Relaxed structures: C2/c BiO2(100) on I4/mmm BaO2(001)

1 cell of BiO2(100) on 2 of BaO2(001), with [001] along [110]; the film is strained by +3.8% and −3.6% in the plane and +0.0% along its normal. The learned potential PET-MAD placed the film on the substrate, for up to three pairs of terminations. DFT then relaxed up to 6 Å on each side of the interface, with the rest of the substrate held and the rest of the film rigid, and the same atoms of each slab alone.

The interface (12 Ba, 16 Bi and 56 O atoms), relaxed in r2SCAN+rVV10:
84
Lattice="3.7904 3.7904 0 -3.7904 3.7904 0 0 0 57.6" pbc="T T F"
O -0.004 3.781 7.248
O -0.004 7.572 7.248
Ba -1.901 5.672 8.007
Ba 1.89 5.672 8.007
O -0.006 3.783 8.742
O -0.006 7.573 8.742
O 1.892 1.897 10.645
O 1.892 5.687 10.645
Ba -0.003 3.784 11.387
Ba -0.003 7.574 11.387
O -1.895 1.895 12.124
O 1.895 1.895 12.124
O 0 0 14.04
O 0 3.79 14.04
Ba -1.895 1.895 14.785
Ba 1.895 1.895 14.785
O 0 0 15.53
O 0 3.79 15.53
O -1.895 1.895 17.447
O 1.895 1.895 17.447
Ba 0 0 18.192
Ba 0 3.79 18.192
O -1.895 1.895 18.937
O 1.895 1.895 18.937
O 0 0 20.853
O 0 3.79 20.853
Ba -1.896 1.897 21.621
Ba -1.878 5.697 21.629
O 0.016 0.026 22.318
O 0 3.78 22.343
O 1.72 5.446 24.536
O -1.638 5.52 24.479
Ba -3.73 3.847 24.772
O -1.743 2.041 25.934
O 1.791 2.157 25.854
Ba -0.038 4.144 26.152
Bi -0.399 0.92 28.026
O 1.443 4.069 28.549
O -1.109 2.829 28.577
O -0.185 6.65 29.518
O 1.135 1.308 29.645
Bi -2.064 3.153 30.389
Bi 1.65 3.196 30.411
O -0.241 3.715 31.257
O 2.196 5.045 31.254
O 1.968 2.206 32.203
O -3.056 3.428 32.204
Bi 0.107 1.44 33.311
Bi -0.009 5.367 33.313
O 3.189 3.383 34.422
O -1.867 4.647 34.42
O 0.356 3.212 35.374
O 1.749 5.608 35.373
Bi -1.568 3.683 36.241
Bi 2.222 3.684 36.239
O 0.298 0.367 37.103
O -1.1 5.551 37.106
O -1.27 2.709 38.054
O 1.246 3.983 38.052
Bi 0.549 2.134 39.17
Bi 0.665 5.788 39.169
O -1.309 1.414 40.278
O -0.044 3.941 40.28
O 2.307 2.375 41.23
O -2.876 3.77 41.231
Bi -1.011 4.242 42.097
Bi 2.781 4.241 42.098
O -0.542 2.318 42.964
O 0.856 4.716 42.961
O 3.078 3.267 43.912
O -1.986 4.541 43.91
Bi 1.223 2.556 45.026
Bi -2.683 2.692 45.027
O 0.476 0.701 46.14
O -0.756 5.711 46.15
O -0.979 2.877 47.021
O 1.44 4.189 47.079
Bi -0.531 0.99 47.94
Bi -0.456 4.709 47.93
O 0.096 6.609 48.669
O -2.414 5.045 48.833
O 2.332 5.113 49.737
O -0.283 3.854 49.781
Bi -2.233 3.213 50.288

The strained slab of C2/c BiO2(100) alone (16 Bi and 32 O atoms), relaxed in r2SCAN+rVV10:
48
Lattice="3.7904 3.7904 0 -3.7904 3.7904 0 0 0 35.84" pbc="T T F"
Bi -0.347 0.875 6.825
O 1.495 4.027 7.323
O -1.096 2.761 7.374
O -0.159 6.643 8.272
O 1.146 1.266 8.415
Bi -2.037 3.101 9.157
Bi 1.663 3.169 9.165
O -0.223 3.676 10.032
O 2.193 5.002 10.063
O 1.984 2.164 10.944
O -3.041 3.392 10.959
Bi 0.12 1.403 12.063
Bi 0.004 5.329 12.064
O 3.202 3.346 13.174
O -1.854 4.61 13.172
O 0.369 3.174 14.125
O 1.763 5.57 14.124
Bi -1.555 3.646 14.992
Bi 2.235 3.647 14.991
O 0.311 0.33 15.855
O -1.086 5.513 15.858
O -1.257 2.672 16.806
O 1.259 3.946 16.804
Bi 0.563 2.097 17.922
Bi 0.678 5.751 17.92
O -1.296 1.377 19.029
O -0.031 3.904 19.031
O 2.321 2.338 19.982
O -2.863 3.732 19.983
Bi -0.997 4.205 20.848
Bi 2.794 4.204 20.85
O -0.528 2.281 21.715
O 0.869 4.678 21.712
O 3.092 3.23 22.663
O -1.973 4.504 22.661
Bi 1.236 2.519 23.778
Bi 1.121 6.445 23.779
O 0.489 0.664 24.892
O -0.742 5.674 24.901
O -0.966 2.84 25.773
O 1.453 4.152 25.83
Bi -0.518 0.952 26.691
Bi -0.443 4.671 26.681
O 0.109 6.572 27.42
O -2.401 5.008 27.584
O -0.269 3.817 28.533
O 2.345 5.076 28.489
Bi -2.22 3.176 29.039
